Relaxed surfaces of TiIr3Al2 (P-3m1)

Miller indices refer to the conventional cell with roughly a = 4.3 Å, c = 5.2 Å. A slab's termination, or an adsorbate's site, needn't be the most stable one. Unless it was free, the lattice is the bulk crystal's, which may come from another functional.

A (10-13) slab (32 Al, 48 Ir and 16 Ti atoms), relaxed in r2SCAN:
96
Lattice="8.707 0 0 2.1767 12.0226 0 0 0 27.5624" pbc="T T F"
Ir 8.706 7.912 7.631
Al 2.189 9.208 7.652
Al 6.518 9.208 7.653
Ir 4.354 10.575 8.099
Ir 8.706 10.636 8.112
Ti 4.365 0.057 8.171
Ti 8.692 0.055 8.166
Al 4.351 2.905 8.607
Al 8.708 2.902 8.614
Ir 2.176 1.497 8.691
Ir 6.529 1.505 8.693
Ir 2.181 4.298 9.138
Ir 6.524 4.289 9.138
Al 4.353 5.766 9.141
Al 8.706 5.788 9.106
Ir 2.244 7.262 9.553
Ir 6.462 7.256 9.553
Ti 4.354 8.648 9.568
Ti 8.707 8.7 9.757
Ir 2.177 10.203 10.112
Ir 6.53 10.202 10.115
Al 4.355 11.633 10.341
Al 8.705 11.65 10.366
Ir 8.71 1.05 10.654
Ir 4.35 1.052 10.665
Al 2.178 2.514 10.912
Al 6.529 2.511 10.916
Ir 4.354 3.948 11.178
Ir 8.706 3.956 11.168
Ti 2.175 5.424 11.312
Ti 6.531 5.423 11.312
Ir 4.353 6.861 11.671
Ir 8.708 6.857 11.685
Al 2.182 8.312 11.872
Al 6.524 8.311 11.871
Ir 4.353 9.763 12.171
Ir 8.707 9.776 12.229
Al 2.18 11.22 12.432
Al 6.527 11.222 12.437
Ir 2.177 0.674 12.749
Ir 6.53 0.676 12.76
Ti 4.353 2.152 13.006
Ti 8.707 2.15 12.981
Ir 2.181 3.598 13.289
Ir 6.526 3.599 13.289
Al 4.353 5.07 13.531
Al 8.707 5.071 13.526
Ir 2.189 6.496 13.782
Ir 6.518 6.496 13.781
Al 4.353 7.922 14.032
Al 8.707 7.921 14.037
Ir 2.181 9.393 14.274
Ir 6.526 9.394 14.273
Ti 4.354 10.84 14.556
Ti 8.707 10.842 14.581
Ir 4.354 0.295 14.814
Ir 8.707 0.293 14.802
Al 2.18 1.77 15.126
Al 6.527 1.772 15.13
Ir 8.707 3.216 15.334
Ir 4.354 3.229 15.392
Al 2.183 4.681 15.691
Al 6.525 4.68 15.691
Ir 4.354 6.131 15.892
Ir 8.706 6.136 15.878
Ti 2.176 7.569 16.251
Ti 6.532 7.568 16.251
Ir 4.353 9.044 16.384
Ir 8.708 9.037 16.394
Al 2.178 10.481 16.647
Al 6.529 10.478 16.65
Ir 4.357 11.94 16.898
Ir 8.704 11.942 16.908
Al 8.709 1.342 17.196
Al 4.352 1.359 17.222
Ir 2.177 2.79 17.447
Ir 6.53 2.789 17.45
Ti 8.707 4.292 17.805
Ti 4.353 4.344 17.994
Ir 2.245 5.736 18.009
Ir 6.463 5.73 18.01
Al 4.354 7.226 18.422
Ir 2.183 8.703 18.424
Ir 6.526 8.694 18.424
Al 8.708 7.204 18.457
Al 8.706 10.09 18.948
Ir 2.178 11.487 18.87
Ir 6.531 11.495 18.871
Al 4.356 10.087 18.955
Ti 2.165 0.913 19.392
Ti 6.545 0.914 19.396
Ir 4.353 2.417 19.464
Ir 8.708 2.356 19.45
Al 2.189 3.784 19.91
Al 6.518 3.784 19.91
Ir 8.708 5.08 19.932

A (0001) slab (8 Al, 12 Ir and 4 Ti atoms), relaxed in r2SCAN:
24
Lattice="4.3535 0 0 0 7.3354 0 0 0 25.2406" pbc="T T F"
Ir 2.177 3.544 7.752
Al 2.177 1.085 8.27
Al 0 4.841 8.255
Ir 0 2.295 9.18
Ir 2.177 6.074 9.206
Ti 0 7.254 9.821
Ti 2.177 3.565 10.022
Ir 2.177 1.126 10.932
Ir 0 4.793 10.943
Al 0 2.354 11.735
Al 2.177 6.008 11.736
Ir 0 7.251 12.552
Ir 2.177 3.555 12.689
Al 2.177 1.117 13.506
Al 0 4.798 13.505
Ir 0 2.345 14.309
Ir 2.177 6.013 14.297
Ti 0 7.241 15.219
Ti 2.177 3.552 15.42
Ir 0 4.732 16.034
Ir 2.177 1.176 16.061
Al 0 2.385 16.97
Al 2.177 5.964 16.986
Ir 0 7.262 17.488
